Relaxed surfaces of TiGeSi (C2/c)

Miller indices refer to the conventional cell with roughly a = 4.9 Å, b = 8.5 Å, c = 5.0 Å, beta = 119.3°. A slab's termination, or an adsorbate's site, needn't be the most stable one. Unless it was free, the lattice is the bulk crystal's, which may come from another functional.

A (11-1) slab (6 Ge, 6 Si and 6 Ti atoms), relaxed in r2SCAN:
18
Lattice="4.8791 0 0 1.2372 4.8188 0 0 0 25.7811" pbc="T T F"
Ge 3.776 3.241 7.583
Si 1.191 0.406 8.318
Ti 1.253 2.926 8.643
Ti 3.669 0.914 9.454
Si 3.652 3.496 10.008
Ge 1.259 1.521 10.795
Ge 1.243 4.117 11.136
Si 3.733 2.123 12.079
Ti 3.685 4.719 12.419
Ti 1.283 2.774 13.362
Si 4.877 0.551 13.702
Ge 3.726 3.376 14.645
Ge 2.473 1.154 14.987
Si 1.317 3.997 15.773
Ti 4.942 1.76 16.327
Ti 3.716 4.567 17.138
Si 2.54 2.268 17.463
Ge 1.193 4.252 18.198

A (11-1) slab with H added as an adsorbate (12 Ge, 1 H, 12 Si and 12 Ti atoms), relaxed in r2SCAN with the first 18 atoms held:
37
Lattice="-3.6419 4.8188 0 -6.1163 -4.8188 0 0 0 25.7811" pbc="T T F"
Ge -7.219 -1.578 6.333
Ge -2.34 -1.578 6.333
Si -8.567 0.406 7.068
Si -3.688 0.406 7.068
Ti -4.863 -1.893 7.393
Ti -3.626 2.926 7.393
Ti -6.089 0.914 8.204
Ti -1.21 0.914 8.204
Si -7.344 -1.323 8.758
Si -2.465 -1.323 8.758
Ge -4.857 -3.298 9.545
Ge -3.62 1.521 9.545
Ge -4.873 -0.702 9.886
Ge -3.636 4.117 9.886
Si -7.262 -2.695 10.829
Si -6.025 2.123 10.829
Ti -7.31 -0.1 11.169
Ti -2.431 -0.1 11.169
Ti -4.839 -2.044 12.119
Ti -3.609 2.782 12.124
Si -6.127 -4.261 12.448
Si -4.883 0.558 12.435
Ge -7.284 -1.46 13.385
Ge -2.409 -1.452 13.407
Ge -7.295 1.123 13.728
Ge -2.419 1.138 13.727
Si -4.847 -0.773 14.481
Si -3.565 4.016 14.519
Ti -6.062 -3.036 15.078
Ti -4.802 1.773 15.061
Ti -2.411 -0.254 15.884
Ti -7.295 -0.242 15.927
Si -2.339 2.257 16.202
Si -3.532 -2.602 16.25
Ge -4.92 -0.677 16.915
Ge -3.707 4.213 16.942
H -7.244 1.046 17.37

A (11-1) slab with H added as an adsorbate (12 Ge, 1 H, 12 Si and 12 Ti atoms), relaxed in r2SCAN with the first 18 atoms held:
37
Lattice="-3.6419 4.8188 0 -6.1163 -4.8188 0 0 0 25.7811" pbc="T T F"
Ge -7.219 -1.578 6.333
Ge -2.34 -1.578 6.333
Si -8.567 0.406 7.068
Si -3.688 0.406 7.068
Ti -4.863 -1.893 7.393
Ti -3.626 2.926 7.393
Ti -6.089 0.914 8.204
Ti -1.21 0.914 8.204
Si -7.344 -1.323 8.758
Si -2.465 -1.323 8.758
Ge -4.857 -3.298 9.545
Ge -3.62 1.521 9.545
Ge -4.873 -0.702 9.886
Ge -3.636 4.117 9.886
Si -7.262 -2.695 10.829
Si -6.025 2.123 10.829
Ti -7.31 -0.1 11.169
Ti -2.431 -0.1 11.169
Ti -4.84 -2.043 12.109
Ti -3.599 2.775 12.116
Si -6.122 -4.268 12.451
Si -4.875 0.55 12.454
Ge -7.273 -1.446 13.399
Ge -2.395 -1.431 13.392
Ge -7.28 1.152 13.717
Ge -2.422 1.168 13.76
Si -4.794 -0.829 14.531
Si -3.553 3.993 14.528
Ti -6.042 -3.064 15.077
Ti -4.853 1.763 15.062
Ti -2.387 -0.266 15.881
Ti -7.267 -0.248 15.867
Si -3.613 -2.52 16.19
H -6.958 -1.995 16.439
Si -2.425 2.174 16.357
Ge -4.866 -0.431 16.963
Ge -3.679 4.209 16.969

A (11-1) slab with H added as an adsorbate (12 Ge, 1 H, 12 Si and 12 Ti atoms), relaxed in r2SCAN with the first 18 atoms held:
37
Lattice="-3.6419 4.8188 0 -6.1163 -4.8188 0 0 0 25.7811" pbc="T T F"
Ge -7.219 -1.578 6.333
Ge -2.34 -1.578 6.333
Si -8.567 0.406 7.068
Si -3.688 0.406 7.068
Ti -4.863 -1.893 7.393
Ti -3.626 2.926 7.393
Ti -6.089 0.914 8.204
Ti -1.21 0.914 8.204
Si -7.344 -1.323 8.758
Si -2.465 -1.323 8.758
Ge -4.857 -3.298 9.545
Ge -3.62 1.521 9.545
Ge -4.873 -0.702 9.886
Ge -3.636 4.117 9.886
Si -7.262 -2.695 10.829
Si -6.025 2.123 10.829
Ti -7.31 -0.1 11.169
Ti -2.431 -0.1 11.169
Ti -4.836 -2.05 12.098
Ti -3.604 2.774 12.117
Si -6.114 -4.274 12.444
Si -4.885 0.531 12.473
Ge -7.258 -1.439 13.392
Ge -2.404 -1.443 13.395
Ge -7.296 1.154 13.742
Ge -2.414 1.158 13.735
Si -3.598 3.997 14.514
Si -4.819 -0.829 14.595
Ti -6.066 -3.053 15.06
Ti -4.844 1.756 15.096
Ti -7.183 -0.176 15.938
Ti -2.421 -0.198 15.902
Si -3.742 -2.349 16.237
Si -2.352 2.34 16.185
Ge -3.655 4.332 16.929
Ge -4.87 -0.241 17.236
H -4.573 0.122 18.724

A (11-1) slab with N added as an adsorbate (12 Ge, 1 N, 12 Si and 12 Ti atoms), relaxed in r2SCAN with the first 18 atoms held:
37
Lattice="-3.6419 4.8188 0 -6.1163 -4.8188 0 0 0 25.7811" pbc="T T F"
Ge -7.219 -1.578 6.333
Ge -2.34 -1.578 6.333
Si -8.567 0.406 7.068
Si -3.688 0.406 7.068
Ti -4.863 -1.893 7.393
Ti -3.626 2.926 7.393
Ti -6.089 0.914 8.204
Ti -1.21 0.914 8.204
Si -7.344 -1.323 8.758
Si -2.465 -1.323 8.758
Ge -4.857 -3.298 9.545
Ge -3.62 1.521 9.545
Ge -4.873 -0.702 9.886
Ge -3.636 4.117 9.886
Si -7.262 -2.695 10.829
Si -6.025 2.123 10.829
Ti -7.31 -0.1 11.169
Ti -2.431 -0.1 11.169
Ti -4.847 -2.047 12.112
Ti -3.61 2.766 12.097
Si -6.13 -4.283 12.465
Si -4.88 0.532 12.48
Ge -7.283 -1.419 13.396
Ge -2.388 -1.446 13.368
Ge -2.399 1.147 13.69
Ge -7.278 1.162 13.72
Si -3.537 3.973 14.546
Si -4.871 -0.835 14.689
Ti -6.058 -3.076 14.992
Ti -4.809 1.749 15.102
Ti -2.39 -0.185 15.873
Ti -7.291 -0.119 15.909
Si -3.649 -2.349 16.187
Si -2.309 2.431 16.258
N -3.515 1.28 16.754
Ge -3.674 4.621 16.917
Ge -4.798 -0.104 17.243

A (11-1) slab with N added as an adsorbate (12 Ge, 1 N, 12 Si and 12 Ti atoms), relaxed in r2SCAN with the first 18 atoms held:
37
Lattice="-3.6419 4.8188 0 -6.1163 -4.8188 0 0 0 25.7811" pbc="T T F"
Ge -7.219 -1.578 6.333
Ge -2.34 -1.578 6.333
Si -8.567 0.406 7.068
Si -3.688 0.406 7.068
Ti -4.863 -1.893 7.393
Ti -3.626 2.926 7.393
Ti -6.089 0.914 8.204
Ti -1.21 0.914 8.204
Si -7.344 -1.323 8.758
Si -2.465 -1.323 8.758
Ge -4.857 -3.298 9.545
Ge -3.62 1.521 9.545
Ge -4.873 -0.702 9.886
Ge -3.636 4.117 9.886
Si -7.262 -2.695 10.829
Si -6.025 2.123 10.829
Ti -7.31 -0.1 11.169
Ti -2.431 -0.1 11.169
Ti -4.846 -2.04 12.125
Ti -3.604 2.768 12.104
Si -4.881 0.54 12.437
Si -6.147 -4.279 12.472
Ge -2.378 -1.478 13.388
Ge -7.295 -1.428 13.384
Ge -7.296 1.144 13.709
Ge -2.374 1.115 13.667
Si -3.553 3.967 14.543
Si -4.794 -0.818 14.569
Ti -6.059 -3.063 14.99
Ti -4.8 1.7 15.263
Ti -7.343 -0.184 15.858
Ti -2.482 -0.159 15.914
Si -3.607 -2.495 16.23
Si -2.216 2.445 16.274
N -3.445 1.331 16.679
Ge -3.739 4.602 16.894
Ge -5.234 -0.946 17.046

A (11-1) slab (12 Ge, 12 Si and 12 Ti atoms), relaxed in r2SCAN with the first 18 atoms held:
36
Lattice="-3.6419 4.8188 0 -6.1163 -4.8188 0 0 0 25.7811" pbc="T T F"
Ge -7.219 -1.578 6.333
Ge -2.34 -1.578 6.333
Si -8.567 0.406 7.068
Si -3.688 0.406 7.068
Ti -4.863 -1.893 7.393
Ti -3.626 2.926 7.393
Ti -6.089 0.914 8.204
Ti -1.21 0.914 8.204
Si -7.344 -1.323 8.758
Si -2.465 -1.323 8.758
Ge -4.857 -3.298 9.545
Ge -3.62 1.521 9.545
Ge -4.873 -0.702 9.886
Ge -3.636 4.117 9.886
Si -7.262 -2.695 10.829
Si -6.025 2.123 10.829
Ti -7.31 -0.1 11.169
Ti -2.431 -0.1 11.169
Ti -4.833 -2.046 12.115
Ti -3.596 2.774 12.115
Si -6.119 -4.268 12.452
Si -4.881 0.551 12.453
Ge -7.272 -1.445 13.396
Ge -2.389 -1.446 13.394
Ge -7.287 1.152 13.741
Ge -2.407 1.151 13.739
Si -4.798 -0.818 14.525
Si -3.56 4.004 14.523
Ti -6.059 -3.056 15.081
Ti -4.819 1.766 15.08
Ti -7.279 -0.262 15.888
Ti -2.399 -0.263 15.887
Si -3.58 -2.564 16.222
Si -2.341 2.254 16.218
Ge -4.922 -0.573 16.946
Ge -3.691 4.233 16.948
